Relaxed structures from a DFT study of Sn on Ti's site in TiO2 (I41/amd)

They can include metastable forms and reference structures, such as a clean host or a free molecule. Learned potentials proposed many of the starting structures, and made any amorphous part.

A periodic cell (O108SnTi53, charge +1, net moment 1 μB), relaxed in HSE06:
162
Lattice="-3.7593 7.5187 9.5863 -7.5187 3.7593 -9.5863 -13.1577 -1.8797 4.7931" pbc="T T T"
Ti -9.39 3.774 -7.162
O -7.517 3.736 -6.764
O -11.285 3.781 -6.772
O -13.162 3.754 -5.209
O -9.395 3.764 -5.21
Ti -15.042 3.757 -4.786
Ti -11.288 3.755 -4.802
Ti -7.518 3.758 -4.778
O -18.848 1.865 -4.368
O -15.006 1.883 -4.362
O -11.264 1.873 -4.382
O -7.513 1.881 -4.37
O -3.764 1.881 -4.373
O -11.279 5.627 -4.391
O -7.52 5.64 -4.368
O -11.281 3.747 -2.827
O -18.796 3.756 -2.814
O -15.045 3.764 -2.809
O -7.517 3.759 -2.811
O -11.279 7.454 -2.839
Ti -18.799 1.893 -2.367
Ti -15.038 1.889 -2.388
Ti -11.274 1.875 -2.4
Ti -7.52 1.882 -2.387
Ti -3.762 1.882 -2.391
Ti -15.038 5.639 -2.388
Ti -11.276 5.612 -2.393
Ti -7.518 5.642 -2.387
O -16.913 1.9 -1.97
O -13.155 1.885 -1.978
O -9.398 1.878 -1.978
O -5.64 1.884 -1.971
O -16.92 5.634 -1.968
O -13.164 5.622 -1.972
O -9.394 5.619 -1.972
O -18.797 1.893 -0.41
O -15.035 1.886 -0.414
O -11.274 1.892 -0.423
O -7.524 1.884 -0.419
O -3.76 1.851 -0.41
O -18.802 5.638 -0.417
O -11.278 5.638 -0.425
O -15.038 5.673 -0.409
O -7.521 5.668 -0.41
O -11.28 9.401 -0.207
Ti -16.908 1.887 0.004
Ti -13.153 1.89 -0.011
Ti -9.402 1.884 0
Ti -5.645 1.88 0.001
Ti -20.68 5.626 0
Ti -16.923 5.637 0.004
Ti -13.159 5.635 -0.005
Ti -9.401 5.634 -0.001
Ti -13.37 9.404 0.092
O -13.154 0.018 0.402
O -9.406 0.004 0.424
O -5.679 0.003 0.428
O -1.831 -0.015 0.42
O -16.911 3.763 0.421
O -13.16 3.775 0.414
O -9.397 3.766 0.419
O -5.645 3.759 0.413
O -16.947 7.518 0.432
O -13.106 7.539 0.423
O -9.446 7.536 0.424
O -16.921 1.881 1.979
O -13.155 1.898 1.967
O -9.399 1.886 1.977
O -5.649 1.883 1.977
O -1.878 1.874 1.974
O -20.672 5.638 1.982
O -16.919 5.635 1.982
O -13.155 5.648 1.976
O -9.403 5.645 1.976
O -5.64 5.635 1.978
O -16.934 9.402 1.988
O -13.242 9.402 2.025
O -9.311 9.4 2.029
Ti -13.157 0.032 2.401
Ti -9.399 0.005 2.404
Ti -5.644 0.01 2.406
Ti -16.917 3.756 2.4
Ti -13.159 3.766 2.397
Ti -9.403 3.758 2.397
Ti -5.656 3.759 2.39
Ti -20.635 7.517 2.378
Ti -16.902 7.509 2.386
Ti -13.146 7.508 2.412
Ti -9.406 7.503 2.417
O -15.044 0.025 2.82
O -11.275 0.028 2.823
O -7.526 0.016 2.827
O -3.761 3.749 2.8
O -18.797 3.756 2.822
O -15.036 3.765 2.815
O -11.279 3.768 2.816
O -7.527 3.768 2.814
O -18.782 7.518 2.829
O -15.032 7.503 2.814
O -7.519 7.495 2.819
O -11.273 7.551 2.821
O -22.497 7.519 2.924
O -13.159 0.003 4.369
O -9.403 -0.033 4.385
O -5.649 3.741 4.362
O -16.914 3.751 4.374
O -13.156 3.751 4.371
O -9.399 3.76 4.374
O -20.602 7.522 4.426
O -16.89 7.516 4.38
O -13.146 7.506 4.378
O -9.397 7.503 4.383
Ti -3.763 3.724 4.736
Ti -15.039 0.005 4.789
Ti -11.282 0.006 4.794
Ti -7.522 3.746 4.793
Ti -18.792 3.758 4.792
Ti -15.037 3.756 4.786
Ti -11.28 3.754 4.79
Ti -18.708 7.523 4.826
Ti -15.009 7.522 4.796
Ti -11.266 7.528 4.81
Ti -7.511 7.533 4.799
Ti -22.35 7.523 4.888
O -3.762 5.64 5.147
O -15.033 1.872 5.207
O -11.272 1.874 5.212
O -7.526 1.879 5.216
O -18.768 5.637 5.22
O -15.027 5.632 5.209
O -11.281 5.636 5.214
O -7.509 5.638 5.233
O -15.041 3.752 6.766
O -11.281 3.753 6.768
O -7.531 3.758 6.774
O -18.792 7.52 6.782
O -15.035 7.516 6.765
O -11.282 7.519 6.772
O -7.526 7.521 6.774
Ti -15.023 1.879 7.183
Ti -11.272 1.879 7.193
Ti -18.813 5.629 7.182
Ti -15.028 5.631 7.17
Ti -11.293 5.631 7.17
Ti -7.563 5.636 7.169
Sn -3.761 5.64 7.186
O -13.154 1.878 7.606
O -16.919 5.642 7.597
O -13.165 5.633 7.602
O -9.421 5.64 7.618
O -5.702 5.639 7.715
O -15.032 1.863 9.154
O -11.312 5.634 9.168
O -7.599 5.641 9.217
O -18.804 5.657 9.164
O -15.038 5.654 9.156
Ti -16.925 5.679 9.533
Ti -9.496 5.648 9.618
Ti -13.195 5.654 9.594
O -13.174 3.759 10.026
O -16.918 5.707 11.542
O -13.159 5.643 11.567

A periodic cell (O108SnTi53), relaxed in HSE06:
162
Lattice="-3.7593 7.5187 9.5863 -7.5187 3.7593 -9.5863 -13.1577 -1.8797 4.7931" pbc="T T T"
Ti -9.396 3.774 -7.179
O -11.281 3.768 -6.774
O -7.518 3.764 -6.767
O -13.162 3.749 -5.216
O -9.397 3.753 -5.211
Ti -15.04 3.761 -4.793
Ti -11.283 3.755 -4.804
Ti -7.52 3.759 -4.79
O -18.778 1.888 -4.356
O -15.028 1.883 -4.37
O -11.274 1.872 -4.38
O -7.515 1.878 -4.374
O -3.757 1.883 -4.375
O -11.281 5.62 -4.401
O -7.522 5.638 -4.374
O -11.281 7.448 -2.863
O -11.281 3.749 -2.827
O -18.803 3.767 -2.809
O -15.049 3.762 -2.816
O -7.517 3.758 -2.817
Ti -18.796 1.895 -2.385
Ti -15.04 1.884 -2.397
Ti -11.275 1.876 -2.403
Ti -7.518 1.88 -2.397
Ti -3.761 1.88 -2.396
Ti -15.04 5.639 -2.394
Ti -11.278 5.619 -2.397
Ti -7.519 5.638 -2.396
O -16.919 1.886 -1.973
O -13.16 1.883 -1.986
O -9.398 1.879 -1.983
O -5.641 1.883 -1.977
O -16.92 5.638 -1.97
O -13.165 5.625 -1.972
O -9.395 5.623 -1.975
O -18.797 1.886 -0.412
O -15.039 1.894 -0.422
O -11.277 1.892 -0.429
O -7.523 1.88 -0.423
O -3.764 1.876 -0.418
O -18.8 5.639 -0.416
O -15.042 5.646 -0.415
O -7.518 5.642 -0.419
O -11.279 5.654 -0.426
O -11.279 9.399 -0.346
Ti -16.916 1.884 0.002
Ti -13.159 1.89 -0.014
Ti -9.402 1.882 -0.005
Ti -5.644 1.878 -0.002
Ti -1.885 1.88 -0.003
Ti -20.677 5.637 0.002
Ti -16.921 5.641 0.005
Ti -13.164 5.641 -0.001
Ti -9.398 5.638 -0.001
Ti -5.64 5.639 -0.003
Ti -13.195 9.399 0.061
O -13.157 0.023 0.389
O -9.406 0.003 0.416
O -5.654 0 0.422
O -1.899 0.007 0.435
O -16.918 3.762 0.423
O -13.156 3.772 0.417
O -9.399 3.762 0.417
O -5.646 3.758 0.412
O -16.931 7.516 0.429
O -13.175 7.514 0.439
O -9.38 7.512 0.436
O -16.921 1.881 1.977
O -13.16 1.891 1.964
O -9.398 1.881 1.971
O -5.647 1.881 1.974
O -1.87 1.885 1.981
O -20.662 5.635 1.975
O -16.917 5.638 1.983
O -13.153 5.636 1.987
O -9.413 5.633 1.981
O -5.646 5.637 1.974
O -16.922 9.399 1.986
O -13.164 9.4 2.003
O -9.394 9.399 2.003
Ti -13.157 0.022 2.396
Ti -9.4 0.001 2.395
Ti -5.645 0.001 2.397
Ti -16.918 3.757 2.398
Ti -13.157 3.76 2.397
Ti -9.404 3.753 2.394
Ti -5.656 3.757 2.385
Ti -20.657 7.518 2.397
Ti -16.914 7.514 2.403
Ti -13.155 7.504 2.409
Ti -9.402 7.501 2.405
O -15.043 0.017 2.819
O -11.275 0.02 2.82
O -7.522 0.011 2.817
O -18.796 3.756 2.817
O -15.038 3.759 2.815
O -11.28 3.754 2.818
O -7.527 3.764 2.809
O -3.761 3.754 2.791
O -18.787 7.521 2.828
O -15.036 7.517 2.819
O -11.278 7.519 2.821
O -7.526 7.507 2.813
O -22.486 7.521 2.864
O -13.158 -0.013 4.368
O -9.398 -0.004 4.374
O -5.649 3.739 4.356
O -16.917 3.754 4.374
O -13.157 3.756 4.373
O -9.399 3.756 4.373
O -20.658 7.52 4.402
O -16.91 7.514 4.38
O -13.154 7.51 4.381
O -9.397 7.511 4.38
Ti -3.763 3.727 4.733
Ti -11.277 0.003 4.794
Ti -15.039 3.759 4.788
Ti -11.28 3.76 4.793
Ti -7.524 3.757 4.793
Ti -18.793 7.522 4.805
Ti -15.039 7.52 4.793
Ti -11.279 7.519 4.799
Ti -7.52 7.523 4.796
Ti -22.524 7.521 4.854
O -3.761 5.639 5.139
O -15.031 1.877 5.206
O -11.276 1.879 5.214
O -7.516 1.879 5.213
O -18.791 5.637 5.211
O -15.03 5.634 5.206
O -11.275 5.637 5.213
O -7.506 5.638 5.219
O -15.039 3.758 6.766
O -11.273 3.76 6.769
O -7.54 3.755 6.767
O -18.806 7.52 6.775
O -15.036 7.516 6.768
O -11.279 7.518 6.771
O -7.536 7.524 6.767
Ti -15.021 1.882 7.182
Ti -11.273 1.884 7.192
Ti -18.812 5.635 7.18
Ti -15.024 5.636 7.177
Ti -11.28 5.637 7.19
Ti -7.541 5.638 7.19
Sn -3.761 5.64 7.19
O -13.152 1.893 7.605
O -16.92 5.645 7.583
O -13.156 5.634 7.6
O -9.411 5.64 7.622
O -5.713 5.639 7.657
O -15.034 5.655 9.148
O -15.032 1.86 9.151
O -11.291 5.636 9.169
O -7.542 5.637 9.197
O -18.804 5.657 9.152
Ti -16.919 5.676 9.526
Ti -13.16 5.644 9.588
Ti -9.409 5.639 9.601
O -13.174 3.759 10.012
O -16.918 5.712 11.515
O -13.144 5.646 11.559

A periodic cell (O108SnTi53, charge +1, net moment 1 μB), relaxed in DD-r2SCAN (16.6% exact exchange):
162
Lattice="-3.7584 7.5168 9.5413 -7.5168 3.7584 -9.5413 -13.1544 -1.8792 4.7706" pbc="T T T"
Ti -9.389 3.772 -7.131
O -7.516 3.731 -6.741
O -11.283 3.78 -6.749
O -13.159 3.753 -5.179
O -9.393 3.764 -5.18
Ti -15.039 3.755 -4.765
Ti -11.286 3.753 -4.78
Ti -7.517 3.756 -4.756
O -18.849 1.863 -4.356
O -15.003 1.881 -4.35
O -11.262 1.872 -4.371
O -7.512 1.88 -4.357
O -3.765 1.88 -4.361
O -11.277 5.626 -4.376
O -7.519 5.638 -4.356
O -11.279 3.746 -2.809
O -18.794 3.754 -2.797
O -15.041 3.762 -2.791
O -7.516 3.758 -2.792
O -11.277 7.456 -2.817
Ti -18.796 1.892 -2.358
Ti -15.035 1.887 -2.379
Ti -11.273 1.873 -2.391
Ti -7.519 1.881 -2.377
Ti -3.762 1.881 -2.382
Ti -15.035 5.637 -2.38
Ti -11.274 5.611 -2.385
Ti -7.517 5.64 -2.378
O -16.91 1.9 -1.97
O -13.153 1.883 -1.978
O -9.397 1.877 -1.977
O -5.639 1.882 -1.971
O -16.916 5.631 -1.968
O -13.161 5.62 -1.972
O -9.393 5.617 -1.971
O -3.76 1.848 -0.403
O -18.793 1.892 -0.403
O -15.033 1.883 -0.407
O -11.273 1.89 -0.416
O -7.523 1.882 -0.412
O -18.798 5.636 -0.411
O -11.276 5.633 -0.418
O -15.035 5.673 -0.403
O -7.52 5.667 -0.403
O -11.278 9.398 -0.202
Ti -16.905 1.885 0.002
Ti -13.15 1.889 -0.012
Ti -9.4 1.883 -0.001
Ti -5.644 1.879 0
Ti -20.675 5.625 -0.002
Ti -16.919 5.635 0.002
Ti -13.155 5.634 -0.007
Ti -9.4 5.632 -0.003
Ti -13.365 9.401 0.088
O -13.151 0.016 0.393
O -9.404 0.003 0.413
O -5.678 0.001 0.417
O -1.827 -0.016 0.409
O -16.906 3.761 0.41
O -13.159 3.773 0.403
O -9.394 3.764 0.408
O -5.644 3.758 0.402
O -16.943 7.516 0.42
O -13.099 7.537 0.411
O -9.449 7.534 0.413
O -16.918 1.88 1.974
O -13.153 1.897 1.963
O -9.397 1.884 1.973
O -5.649 1.882 1.972
O -1.877 1.873 1.97
O -20.667 5.637 1.978
O -16.916 5.633 1.977
O -13.151 5.646 1.971
O -9.402 5.643 1.971
O -5.637 5.633 1.973
O -16.929 9.399 1.984
O -13.241 9.399 2.02
O -9.306 9.397 2.023
Ti -13.155 0.03 2.387
Ti -9.397 0.004 2.391
Ti -5.643 0.009 2.392
Ti -16.914 3.755 2.386
Ti -13.156 3.764 2.383
Ti -9.401 3.756 2.384
Ti -5.655 3.757 2.376
Ti -20.631 7.515 2.365
Ti -16.897 7.507 2.372
Ti -13.142 7.506 2.398
Ti -9.404 7.501 2.403
O -15.04 0.023 2.798
O -11.273 0.026 2.801
O -7.525 0.014 2.805
O -3.761 3.746 2.779
O -18.794 3.755 2.799
O -15.033 3.763 2.792
O -11.277 3.766 2.794
O -7.525 3.768 2.792
O -18.777 7.516 2.807
O -15.028 7.499 2.791
O -7.518 7.491 2.796
O -11.271 7.552 2.799
O -22.495 7.517 2.9
O -5.648 3.74 4.347
O -13.156 0.005 4.353
O -9.402 -0.036 4.37
O -16.91 3.75 4.358
O -13.154 3.749 4.355
O -9.398 3.76 4.358
O -20.598 7.519 4.407
O -16.885 7.514 4.364
O -13.143 7.504 4.362
O -9.395 7.5 4.367
Ti -3.763 3.724 4.714
Ti -15.036 0.004 4.764
Ti -11.281 0.004 4.769
Ti -7.521 3.745 4.768
Ti -18.789 3.757 4.768
Ti -15.034 3.754 4.762
Ti -11.277 3.752 4.765
Ti -18.704 7.521 4.8
Ti -15.006 7.519 4.771
Ti -11.264 7.525 4.786
Ti -7.51 7.529 4.774
Ti -22.346 7.52 4.862
O -3.762 5.638 5.117
O -15.032 1.871 5.174
O -11.268 1.873 5.179
O -7.526 1.878 5.183
O -18.764 5.636 5.186
O -15.024 5.63 5.176
O -11.28 5.634 5.18
O -7.507 5.636 5.199
O -15.039 3.751 6.739
O -11.279 3.752 6.741
O -7.529 3.757 6.747
O -15.032 7.513 6.738
O -11.28 7.516 6.746
O -7.525 7.518 6.747
O -18.789 7.517 6.755
Ti -15.021 1.878 7.148
Ti -18.809 5.627 7.147
Ti -15.027 5.629 7.134
Ti -11.292 5.629 7.135
Ti -7.561 5.634 7.134
Ti -11.27 1.878 7.157
Sn -3.76 5.638 7.152
O -13.152 1.877 7.562
O -16.916 5.64 7.553
O -13.163 5.63 7.558
O -9.419 5.638 7.573
O -5.699 5.637 7.668
O -15.029 1.863 9.116
O -11.311 5.631 9.129
O -18.799 5.655 9.126
O -15.036 5.651 9.118
O -7.597 5.639 9.176
Ti -16.922 5.675 9.488
Ti -13.192 5.652 9.546
Ti -9.494 5.646 9.569
O -13.171 3.757 9.969
O -13.156 5.641 11.517
O -16.915 5.701 11.496

A periodic cell (O108SnTi53), relaxed in DD-r2SCAN (16.6% exact exchange):
162
Lattice="-3.7584 7.5168 9.5413 -7.5168 3.7584 -9.5413 -13.1544 -1.8792 4.7706" pbc="T T T"
Ti -9.393 3.773 -7.145
O -11.277 3.767 -6.749
O -7.515 3.763 -6.742
O -13.158 3.748 -5.183
O -9.394 3.753 -5.178
Ti -15.036 3.76 -4.77
Ti -11.28 3.753 -4.78
Ti -7.517 3.758 -4.767
O -15.024 1.882 -4.357
O -11.271 1.872 -4.366
O -7.512 1.878 -4.36
O -3.756 1.882 -4.361
O -11.277 5.62 -4.385
O -7.52 5.636 -4.359
O -18.773 1.887 -4.342
O -11.278 3.748 -2.806
O -18.798 3.765 -2.788
O -15.045 3.76 -2.796
O -7.514 3.757 -2.796
O -11.278 7.449 -2.84
Ti -18.791 1.894 -2.373
Ti -15.036 1.883 -2.385
Ti -11.272 1.875 -2.391
Ti -7.515 1.879 -2.385
Ti -3.76 1.88 -2.385
Ti -15.035 5.638 -2.383
Ti -11.275 5.619 -2.386
Ti -7.517 5.637 -2.385
O -16.914 1.885 -1.97
O -13.156 1.883 -1.982
O -9.396 1.878 -1.98
O -5.639 1.882 -1.974
O -16.915 5.636 -1.968
O -13.161 5.624 -1.97
O -9.393 5.622 -1.972
O -18.791 1.885 -0.403
O -15.034 1.893 -0.412
O -11.274 1.891 -0.419
O -7.52 1.879 -0.413
O -3.762 1.876 -0.409
O -18.795 5.638 -0.407
O -15.037 5.644 -0.407
O -7.516 5.64 -0.41
O -11.275 5.653 -0.416
O -11.276 9.397 -0.339
Ti -16.911 1.883 0.003
Ti -13.155 1.89 -0.013
Ti -9.399 1.881 -0.004
Ti -5.642 1.877 -0.001
Ti -1.884 1.879 -0.002
Ti -20.671 5.636 0.002
Ti -16.915 5.64 0.006
Ti -13.159 5.64 -0.001
Ti -9.395 5.637 -0.001
Ti -5.638 5.638 -0.003
Ti -13.191 9.397 0.059
O -13.153 0.021 0.383
O -9.403 0.003 0.408
O -5.652 0 0.414
O -1.898 0.006 0.426
O -16.913 3.761 0.414
O -13.152 3.77 0.409
O -9.397 3.761 0.409
O -5.644 3.757 0.404
O -16.925 7.515 0.42
O -13.171 7.512 0.43
O -9.377 7.511 0.427
O -16.917 1.88 1.975
O -13.156 1.89 1.963
O -9.395 1.881 1.969
O -5.644 1.88 1.972
O -1.869 1.885 1.978
O -20.657 5.634 1.973
O -16.913 5.636 1.981
O -13.15 5.635 1.984
O -9.41 5.631 1.979
O -5.643 5.636 1.972
O -16.917 9.397 1.983
O -13.161 9.398 2.001
O -9.391 9.397 2
Ti -13.154 0.02 2.385
Ti -9.397 0.001 2.384
Ti -5.642 0.001 2.387
Ti -16.914 3.756 2.386
Ti -13.153 3.759 2.386
Ti -9.401 3.753 2.384
Ti -5.653 3.757 2.375
Ti -20.653 7.516 2.387
Ti -16.91 7.513 2.392
Ti -13.152 7.503 2.398
Ti -9.4 7.5 2.394
O -15.039 0.016 2.799
O -11.272 0.019 2.8
O -7.519 0.01 2.797
O -18.791 3.755 2.797
O -15.034 3.759 2.795
O -11.276 3.753 2.798
O -7.524 3.764 2.79
O -3.76 3.753 2.771
O -22.484 7.519 2.841
O -18.782 7.519 2.808
O -15.032 7.514 2.799
O -11.275 7.518 2.801
O -7.523 7.506 2.794
O -5.646 3.739 4.343
O -13.154 -0.013 4.355
O -9.396 -0.004 4.361
O -16.912 3.753 4.361
O -13.153 3.755 4.36
O -9.396 3.756 4.359
O -20.654 7.518 4.386
O -16.906 7.512 4.367
O -13.151 7.509 4.367
O -9.394 7.509 4.367
Ti -3.761 3.727 4.712
Ti -11.274 0.003 4.772
Ti -15.035 3.758 4.765
Ti -11.276 3.759 4.771
Ti -7.521 3.756 4.771
Ti -22.519 7.519 4.83
Ti -18.787 7.521 4.782
Ti -15.035 7.517 4.771
Ti -11.275 7.517 4.777
Ti -7.517 7.521 4.774
O -3.76 5.638 5.111
O -15.026 1.877 5.176
O -11.273 1.878 5.183
O -7.514 1.878 5.182
O -18.787 5.635 5.18
O -15.026 5.633 5.175
O -11.272 5.635 5.182
O -7.504 5.637 5.188
O -15.035 3.757 6.741
O -11.27 3.759 6.744
O -7.537 3.755 6.742
O -18.801 7.518 6.75
O -15.032 7.514 6.743
O -11.276 7.516 6.747
O -7.533 7.521 6.743
Ti -15.017 1.882 7.149
Ti -18.807 5.634 7.146
Ti -15.02 5.634 7.144
Ti -11.27 1.883 7.159
Ti -11.276 5.636 7.156
Ti -7.537 5.636 7.158
Sn -3.76 5.638 7.157
O -16.915 5.643 7.542
O -13.149 1.892 7.563
O -13.152 5.632 7.559
O -9.408 5.639 7.58
O -5.708 5.638 7.613
O -15.028 1.86 9.116
O -11.287 5.634 9.134
O -18.799 5.655 9.117
O -15.03 5.654 9.113
O -7.538 5.635 9.159
Ti -13.157 5.642 9.543
Ti -16.914 5.673 9.483
Ti -9.407 5.637 9.555
O -13.17 3.758 9.958
O -13.141 5.644 11.512
O -16.914 5.707 11.471

A periodic cell (O108SnTi53, charge +1, net moment 1 μB), relaxed in r2SCAN:
162
Lattice="-3.7774 7.5549 9.5809 -7.5549 3.7774 -9.5809 -13.221 -1.8887 4.7904" pbc="T T T"
Ti -9.436 3.79 -7.157
O -11.339 3.796 -6.782
O -7.554 3.757 -6.772
O -13.225 3.771 -5.197
O -9.441 3.78 -5.198
Ti -15.117 3.774 -4.784
Ti -11.345 3.772 -4.799
Ti -7.556 3.776 -4.775
O -18.945 1.878 -4.381
O -15.081 1.89 -4.372
O -11.319 1.881 -4.392
O -7.55 1.889 -4.379
O -3.783 1.89 -4.383
O -11.333 5.654 -4.4
O -7.557 5.666 -4.378
O -18.886 3.773 -2.805
O -15.119 3.78 -2.798
O -11.336 3.764 -2.819
O -7.553 3.777 -2.801
O -11.335 7.49 -2.829
Ti -18.89 1.901 -2.365
Ti -15.11 1.895 -2.389
Ti -11.329 1.883 -2.4
Ti -7.556 1.89 -2.387
Ti -3.781 1.889 -2.393
Ti -11.331 5.641 -2.396
Ti -15.11 5.665 -2.39
Ti -7.555 5.669 -2.388
O -16.997 1.905 -1.983
O -13.219 1.893 -1.99
O -9.444 1.887 -1.988
O -5.667 1.894 -1.981
O -13.228 5.647 -1.984
O -9.44 5.644 -1.984
O -17.001 5.66 -1.978
O -18.888 1.901 -0.402
O -15.109 1.893 -0.406
O -11.33 1.899 -0.414
O -7.56 1.89 -0.409
O -3.778 1.856 -0.4
O -18.892 5.665 -0.408
O -15.11 5.702 -0.4
O -11.333 5.659 -0.416
O -7.559 5.696 -0.4
O -11.335 9.446 -0.231
Ti -16.989 1.896 0.003
Ti -13.217 1.897 -0.012
Ti -9.447 1.89 -0.001
Ti -5.672 1.888 0.001
Ti -20.78 5.655 -0.001
Ti -17.004 5.666 0.004
Ti -13.222 5.658 -0.008
Ti -9.449 5.656 -0.004
Ti -13.399 9.448 0.082
O -13.218 0.016 0.391
O -9.451 0.003 0.412
O -5.702 0.001 0.416
O -1.833 -0.011 0.403
O -16.991 3.78 0.409
O -13.226 3.79 0.402
O -9.441 3.781 0.407
O -5.672 3.776 0.401
O -17.026 7.554 0.42
O -13.163 7.569 0.407
O -9.499 7.567 0.407
O -17.005 1.89 1.985
O -13.219 1.907 1.973
O -9.445 1.894 1.985
O -5.676 1.892 1.985
O -1.891 1.883 1.981
O -20.769 5.664 1.989
O -17.004 5.662 1.991
O -13.222 5.675 1.983
O -9.448 5.671 1.982
O -5.669 5.662 1.985
O -17.015 9.446 1.998
O -13.294 9.447 2.027
O -9.371 9.444 2.03
Ti -13.221 0.028 2.396
Ti -9.445 0.002 2.4
Ti -5.671 0.007 2.402
Ti -17 3.774 2.397
Ti -13.223 3.782 2.394
Ti -9.448 3.773 2.395
Ti -5.684 3.776 2.387
Ti -16.986 7.546 2.387
Ti -13.21 7.543 2.413
Ti -9.452 7.539 2.416
Ti -20.74 7.553 2.378
O -15.117 0.027 2.806
O -11.33 0.029 2.809
O -7.563 0.017 2.814
O -18.889 3.772 2.809
O -15.11 3.782 2.802
O -11.334 3.789 2.802
O -7.563 3.787 2.8
O -3.78 3.771 2.787
O -15.105 7.542 2.8
O -7.558 7.534 2.803
O -18.875 7.554 2.819
O -11.33 7.584 2.808
O -22.602 7.555 2.896
O -13.223 0.007 4.375
O -9.45 -0.037 4.392
O -16.997 3.77 4.381
O -13.22 3.768 4.378
O -9.446 3.778 4.379
O -5.677 3.757 4.369
O -16.975 7.55 4.387
O -13.211 7.541 4.384
O -9.443 7.538 4.388
O -20.717 7.557 4.429
Ti -3.783 3.745 4.733
Ti -15.112 0.01 4.783
Ti -11.339 0.011 4.788
Ti -18.885 3.777 4.789
Ti -15.112 3.777 4.783
Ti -11.335 3.776 4.787
Ti -7.56 3.766 4.789
Ti -18.815 7.559 4.818
Ti -15.09 7.558 4.792
Ti -11.324 7.563 4.808
Ti -7.548 7.567 4.794
Ti -22.494 7.559 4.875
O -3.78 5.666 5.141
O -15.108 1.883 5.193
O -11.325 1.885 5.198
O -7.564 1.887 5.201
O -18.863 5.664 5.204
O -15.1 5.659 5.195
O -11.335 5.663 5.2
O -7.545 5.664 5.215
O -15.112 3.77 6.773
O -11.335 3.772 6.774
O -7.571 3.775 6.777
O -18.886 7.555 6.787
O -15.109 7.551 6.77
O -11.335 7.554 6.778
O -7.566 7.558 6.777
Ti -15.096 1.888 7.179
Ti -11.325 1.887 7.189
Ti -18.904 5.657 7.176
Ti -15.1 5.658 7.167
Ti -11.344 5.658 7.171
Ti -7.595 5.662 7.167
Sn -3.779 5.666 7.193
O -13.217 1.884 7.589
O -17.001 5.666 7.58
O -13.227 5.661 7.588
O -9.464 5.667 7.606
O -5.735 5.666 7.684
O -15.105 1.872 9.158
O -18.895 5.683 9.166
O -15.11 5.679 9.16
O -11.363 5.66 9.173
O -7.621 5.667 9.219
Ti -17.006 5.701 9.527
Ti -13.253 5.678 9.586
Ti -9.526 5.674 9.608
O -13.237 3.776 10.006
O -17 5.733 11.544
O -13.219 5.67 11.569
